Relaxed structures: amorphous Co70Ta18B12

A learned potential made each cell by melting and quenching, and DFT then relaxed it at 0 K.

A cell of the glass, with its volume free (12 B, 70 Co and 18 Ta atoms), relaxed in r2SCAN:
100
Lattice="10.4561 0 0 0 10.4561 0 0 0 10.4561" pbc="T T T"
Co 4.245 9.97 0.153
Co 3.927 6.005 0.497
Co 2.231 4.118 0.618
Co 9.991 0.728 0.79
Co 2.074 0.036 0.994
Co 8.155 6.874 1.046
Ta 10 3.561 1.143
Co 6.3 0.141 1.151
Co 0.153 8.572 1.33
Ta 3.603 2.08 1.473
Co 4.49 8.23 1.567
Co 1.84 6.23 1.68
Co 7.682 4.563 1.808
Co 5.9 2.848 1.937
Co 5.721 6.336 1.911
Co 8.029 2.019 1.957
Co 1.225 2.122 2.146
Co 7.113 8.561 2.094
Co 4.148 4.482 2.265
Co 9.833 5.76 2.415
Co 8.603 10.171 2.488
Co 4.267 10.444 2.625
B 9.799 1.613 2.657
Co 0.551 10.416 2.85
Ta 2.353 8.793 2.866
Co 6.469 0.862 3.368
Ta 2 4.113 3.433
B 5.826 4.673 3.403
Co 7.46 6.209 3.375
Co 3.551 6.712 3.382
Co 9.127 7.99 3.519
Co 5.532 8.428 3.702
Co 9.884 3.411 3.775
Co 0.934 6.661 3.872
Co 7.434 3.452 3.955
B 5.485 6.362 4.056
B 0.248 1.518 4.158
Co 8.613 1.333 4.336
Ta 4.783 2.627 4.292
Ta 2.405 0.835 4.604
Co 10.06 9.794 4.737
Co 7.557 9.739 4.793
Co 4.841 10.316 4.844
Co 4.138 4.943 4.858
Ta 9.25 5.845 5.047
B 2.424 6.084 5.047
Co 2.119 8.183 5.199
B 0.867 2.606 5.345
Co 7.098 7.471 5.328
B 0.014 7.93 5.255
Co 0.819 4.633 5.634
Co 6.62 1.567 5.739
Ta 6.488 5.024 5.725
Co 2.806 3.109 5.867
Ta 4.473 7.449 5.902
Co 10.073 0.985 6.32
Ta 8.63 3.053 6.322
Co 3.303 9.67 6.56
Co 6.108 9.545 6.679
Co 2.893 5.418 6.848
Co 0.731 6.785 6.755
Co 0.924 9.382 6.805
Ta 8.889 8.555 6.932
Ta 4.46 1.272 7.041
Co 4.894 3.771 6.992
B 8 6.34 6.996
Co 1.892 1.149 7.204
Co 0.557 2.959 7.386
Co 7.88 0.56 7.558
B 1.091 4.941 7.644
Co 9.472 5.078 7.618
Co 6.361 7.245 7.611
Co 2.564 7.776 7.793
Co 7.055 4.703 8.159
Co 6.407 2.391 8.309
B 7.015 8.923 8.424
Ta 2.926 3.543 8.501
Ta 4.557 6.063 8.546
Co 4.579 8.881 8.457
Co 10.082 0.319 8.577
Co 8.997 2.776 8.791
Co 0.263 8.325 8.895
Co 2.281 10.05 8.851
Co 8.279 7.016 8.977
Co 6.097 0.104 9.141
Co 2.103 5.907 9.22
Co 3.859 1.493 9.405
Co 0.449 4.163 9.405
Ta 1.205 1.818 9.858
Co 8.646 4.889 9.914
Co 7.953 1.21 10.123
Ta 8.565 9.21 10.146
Co 4.787 3.796 10.235
Co 6.086 8.041 10.172
B 0.624 9.821 10.152
Co 6.418 5.662 10.276
B 5.634 1.791 10.383
Co 7.128 3.324 10.4
Ta 10.416 6.43 10.42
Ta 2.494 8.094 10.354

A cell of the glass, with its volume free (12 B, 70 Co and 18 Ta atoms), relaxed in r2SCAN:
100
Lattice="10.425 0 0 0 10.425 0 0 0 10.425" pbc="T T T"
Co 9.617 0.286 0.278
B 10.357 8.732 0.376
Co 0.575 2.515 0.681
Ta 9.36 6.552 0.675
Co 1.47 7.451 0.653
Co 4.12 7.05 0.832
B 6.062 0.657 0.881
Co 6.626 6.915 1.042
Co 5.888 9.1 1.009
Co 4.214 2.897 1.056
Co 1.393 10.232 1.054
Co 8.405 8.702 1.16
Co 7.492 4.755 1.255
Ta 8.535 2.488 1.572
Ta 2.732 4.984 1.566
B 6.043 3.482 1.799
Ta 3.961 10.412 1.86
Co 7.678 0.202 2.012
Co 10.069 4.519 2.064
Co 2.241 1.906 2.348
Co 5.188 5.214 2.293
Co 2.58 8.068 2.53
Co 0.011 8.69 2.513
Co 5.925 1.689 2.559
B 6.99 8.501 2.581
B 0.393 2.77 2.738
Co 10.208 0.837 2.79
Ta 4.96 7.558 3.086
Ta 0.626 6.36 3.22
Ta 7.768 6.35 3.308
Co 1.857 10.131 3.47
Ta 4.178 3.37 3.646
Co 6.863 3.795 3.683
Co 1.539 4.059 3.713
Co 8.399 9.3 3.779
Co 5.909 9.832 3.779
Co 8.025 1.405 3.956
Co 3.199 5.936 4.01
B 3.691 9.307 3.997
Co 4.009 0.949 4.061
Ta 9.31 3.824 4.365
Ta 1.69 1.824 4.85
Co 5.406 5.706 4.811
Co 9.453 7.47 4.848
Co 10.412 9.803 4.863
Co 6.021 1.769 4.973
Ta 1.846 8.015 5.091
B 1.653 5.404 5.247
Co 6.93 7.832 5.27
Co 9.732 1.498 5.483
Co 4.532 8.151 5.559
B 5.158 0.024 5.681
Co 3.04 4.017 5.729
Co 7.633 5.341 5.68
Co 3.12 10.129 5.838
Co 7.295 10.338 5.818
Co 5.616 3.756 5.989
B 8.566 8.853 6.053
Co 0.578 3.647 6.165
Co 0.085 6.078 6.218
Co 4.064 1.914 6.353
Co 7.868 2.608 6.371
Co 3.266 6.332 6.513
Co 1.098 0.242 6.93
Co 10.401 8.58 6.92
Co 8.477 7.087 7.201
B 10.035 2.253 7.343
Ta 5.743 6.389 7.313
Co 2.496 8.409 7.511
Co 2.232 2.5 7.583
Ta 8.954 4.565 7.641
Co 4.837 9.297 7.556
Ta 9.047 0.143 7.734
Ta 6.22 1.187 7.72
Co 1.787 4.965 7.68
Co 4.125 4.353 7.766
Co 7.084 8.805 7.888
Co 6.509 3.82 8.096
Co 3.145 0.42 8.176
Ta 0.588 6.925 8.587
Co 0.436 3.477 8.751
Co 8.501 2.258 8.991
Co 4.416 2.42 8.963
Co 0.742 1.274 9.096
Co 0.886 9.422 9.115
Co 3.184 6.279 9.177
Co 9.074 8.433 9.215
Co 7.585 6.069 9.276
Co 5.44 7.722 9.37
Co 5.007 0.211 9.712
Co 2.688 3.781 9.678
B 7.551 4.031 9.726
Co 7.432 0 9.862
Ta 3.216 8.897 9.908
B 7.262 8.191 9.953
Ta 5.288 4.962 10.14
Co 2.764 1.391 10.345
Co 9.364 4.226 10.258
Co 1.009 5.21 10.313
Co 6.422 2.436 10.42

A cell of the glass, with its volume free (12 B, 70 Co and 18 Ta atoms), relaxed in r2SCAN:
100
Lattice="10.4409 0 0 0 10.4409 0 0 0 10.4409" pbc="T T T"
Co 10.349 2.743 0.056
B 6.046 6.29 0.088
Co 5.319 8.121 0.134
Ta 9.714 8.713 0.157
Co 0.758 0.255 0.775
Ta 8.525 1.02 0.916
Co 9.944 6.165 0.886
Co 7.683 7.495 0.931
Co 2.944 4.485 1.041
B 4.598 9.717 1.057
Co 1.902 6.53 1.24
Co 6.447 4.695 1.317
Co 6.595 2.337 1.529
Co 8.703 3.733 1.518
Co 6.79 9.699 1.486
Ta 2.277 2.22 1.572
Co 4.737 1.202 1.738
Co 4.55 5.91 1.78
Co 0.651 4.213 1.899
Co 3.629 7.921 2.077
Co 1.111 8.49 2.076
Co 2.906 10.161 2.063
B 9.407 7.674 2.317
Co 9.454 9.825 2.467
Co 10.281 2.006 2.573
Co 6.15 7.375 2.592
Co 8.24 5.95 2.759
Ta 4.5 3.705 3.166
Co 0.297 6.193 3.157
Co 2.412 5.343 3.316
Co 8.16 1.533 3.444
Co 7.16 3.66 3.397
Ta 5.174 9.647 3.422
B 6.257 5.475 3.45
Co 7.847 8.695 3.644
Ta 1.227 0.288 3.706
Co 3.518 1.462 3.78
Co 9.472 4.048 3.824
Co 5.931 1.59 3.937
Co 1.637 3.086 3.994
Co 0.019 8.303 4.084
Co 2.694 8.596 4.147
Ta 4.391 6.572 4.483
B 7.787 5.024 4.74
Co 9.393 0.062 4.75
Co 9.378 6.354 4.994
Co 6.983 6.911 5.025
Co 10.103 2.329 5.202
Co 5.858 4.622 5.315
Co 0.666 4.779 5.325
Co 6.992 0.012 5.448
Co 3.228 4.443 5.432
B 2.851 2.329 5.501
Co 1.918 6.655 5.491
Ta 3.547 0.036 5.715
Co 5.269 8.606 5.677
Co 4.887 2.462 5.811
Co 8.816 8.41 5.819
Ta 7.626 2.647 5.924
B 3.329 8.04 6.107
Ta 0.998 8.948 6.237
Co 1.236 1.005 6.347
Co 1.667 3.202 6.909
B 3.546 6.34 6.913
Co 9.502 0.126 6.967
Co 5.629 6.303 7.083
Co 0.034 6.498 7.118
B 6.199 4.146 7.218
B 0.049 4.373 7.203
Ta 8.181 5.374 7.185
Co 7.109 8.829 7.191
Co 5.41 0.246 7.272
Co 9.636 2.633 7.592
Co 4.16 4.288 7.58
Co 3.508 1.905 7.773
Co 1.914 5.331 7.802
Co 7.565 0.881 7.867
Co 2.342 7.693 7.869
Co 2.942 10.091 8.047
Co 5.773 2.468 8.106
Co 9.25 8.286 8.107
Ta 4.768 8.401 8.186
Co 0.747 9.398 8.706
Ta 1.24 1.386 8.876
Co 7.126 7.119 8.931
Co 10.174 4.717 9.125
Co 6.082 4.845 9.084
B 9.294 6.564 9.132
Co 9.38 0.563 9.244
Ta 7.862 3.029 9.337
Co 2.29 3.548 9.341
Co 0.878 6.941 9.49
Ta 3.738 5.992 9.556
Co 7.482 9.334 9.556
Ta 5.684 0.507 9.779
Co 3.277 0.849 10.222
Ta 4.646 3.181 10.305
Co 8.059 5.393 10.275
Ta 2.624 8.819 10.27
B 1.293 5.004 10.38

A cell of the glass, with its volume free (12 B, 70 Co and 18 Ta atoms), relaxed in r2SCAN:
100
Lattice="10.4369 0 0 0 10.4369 0 0 0 10.4369" pbc="T T T"
Co 2.157 6.006 0.003
Co 8.039 9.678 0.007
Co 10.251 5.347 0.387
Co 5.999 5.618 0.412
Ta 3.659 1.358 0.53
Ta 8.545 7.182 0.463
Co 6.16 8.227 0.628
Co 4.12 9.424 0.907
Co 10.389 0.914 0.993
Co 9.439 3.174 1.014
Ta 1.737 3.555 1.033
B 0.63 7.06 1.002
Co 2.248 8.188 1.092
Co 6.158 0.362 1.192
Ta 6.508 3.13 1.213
Co 10.293 8.921 1.197
Co 3.967 4.897 1.423
Co 8.249 5.148 1.962
Co 8.211 1.188 2.18
Co 1.685 0.017 2.349
Co 1.899 5.893 2.29
Co 7.975 9.081 2.262
Co 4.291 2.855 2.379
Co 6.637 6.824 2.428
Ta 4.09 7.061 2.508
Co 10.111 6.568 2.654
B 9.659 10.239 2.686
Co 0.16 4.218 2.761
Co 5.601 8.99 2.81
B 3.162 9.18 2.778
Co 4.145 0.482 3.031
B 6.886 0.071 3.232
Co 10.415 1.623 3.227
B 8.403 7.289 3.178
B 9.712 8.503 3.219
Co 5.961 4.626 3.326
Co 1.518 8.076 3.538
Co 6.153 1.906 3.63
Ta 8.373 3.294 3.553
Co 3.547 4.813 3.748
Ta 2.322 2.556 3.93
B 0.139 3.251 4.532
Co 7.739 5.833 4.453
Co 0.029 9.794 4.519
Ta 1.065 5.458 4.643
Co 7.785 8.675 4.62
Co 3.878 8.768 4.59
Co 5.808 7.322 4.681
Co 2.294 0.061 4.757
Co 5.769 10.093 4.861
B 4.157 1.02 4.959
Co 4.689 3.171 4.978
Co 9.844 7.378 5.056
Ta 8.272 0.73 5.217
Co 3.298 6.654 5.192
Co 0.525 1.363 5.579
Co 6.941 3.564 5.622
Co 5.485 5.35 5.836
Co 9.17 2.921 5.932
Co 3.201 4.609 6.244
Co 9.153 5.144 6.215
Ta 1.691 8.256 6.247
Co 3.052 2.077 6.346
Co 1.025 3.486 6.39
Co 7.733 7.105 6.534
Ta 5.785 1.321 6.714
Co 3.931 10.066 6.668
Co 6.711 9.173 6.778
Co 9.804 9.526 6.772
Co 0.794 5.92 7.094
B 9.865 7.473 7.078
Ta 4.688 7.699 7.078
Co 9.776 1.503 7.644
Co 5.044 3.423 7.559
Co 7.176 5.113 7.649
Ta 1.575 0.333 7.666
Co 7.652 2.834 7.789
Co 7.814 0.325 8.023
Co 2.784 6.521 8.105
Co 5.02 5.53 8.397
Co 8.5 8.52 8.435
Co 3.684 1.411 8.53
Ta 2.49 3.832 8.513
Ta 10.019 3.802 8.534
Co 9.174 6.221 8.544
Co 3.087 9.015 8.803
Co 6.655 7.232 8.876
B 0.891 5.563 9.08
Ta 0.689 7.934 9.138
Ta 5.568 9.793 9.117
B 6.342 3.796 9.218
Co 5.977 1.767 9.348
Co 9.994 10.248 9.287
Co 1.022 1.939 9.611
B 3.822 5.323 9.89
Ta 8.358 1.688 9.973
Co 4.515 3.482 10.022
Co 8.015 4.627 9.953
Co 4.223 7.33 9.973
Co 1.734 10.185 10.29
